Relaxed structures: Fm-3m TiN(100) on Fm-3m Co(111)

3 cells of TiN(100) on 5 of Co(111), with [001] along [1-21]; the film is strained by +1.3% and −2.5% in the plane and +0.5% along its normal. The learned potential PET-MAD placed the film on the substrate, for up to three pairs of terminations. DFT then relaxed up to 6 Å on each side of the interface, with the rest of the substrate held and the rest of the film rigid, and the same atoms of each slab alone.

The strained slab of Fm-3m TiN(100) alone (18 N and 18 Ti atoms), relaxed in r2SCAN+rVV10:
36
Lattice="0 4.2894 0 -6.1912 -2.1447 0 0 0 24" pbc="T T F"
N -2.914 -0.51 6.664
N -4.978 1.634 6.664
N -0.851 1.634 6.664
Ti -4.978 -0.511 6.84
Ti -2.914 1.634 6.84
Ti -0.851 3.779 6.84
N -4.978 -0.51 8.817
N -2.914 1.634 8.817
N -0.851 3.779 8.817
Ti -2.914 -0.511 8.865
Ti -4.978 1.635 8.865
Ti -0.85 1.635 8.865
Ti -4.978 -0.51 10.914
Ti -2.914 1.635 10.915
Ti -0.85 3.779 10.915
N -2.914 -0.51 10.974
N -4.978 1.634 10.974
N -0.85 1.634 10.974
N -4.977 -0.51 13.046
N -2.913 1.635 13.046
N -0.85 3.779 13.046
Ti -2.914 -0.509 13.077
Ti -4.978 1.635 13.077
Ti -0.851 1.635 13.077
Ti -4.979 -0.511 15.162
N -2.914 -0.511 15.182
N -4.978 1.633 15.182
Ti -2.916 1.634 15.162
N -0.85 1.633 15.182
Ti -0.852 3.778 15.162
Ti -2.913 -0.512 17.169
Ti -4.977 1.633 17.169
Ti -0.85 1.633 17.169
N -4.976 -0.509 17.36
N -2.913 1.636 17.36
N -0.849 3.781 17.36
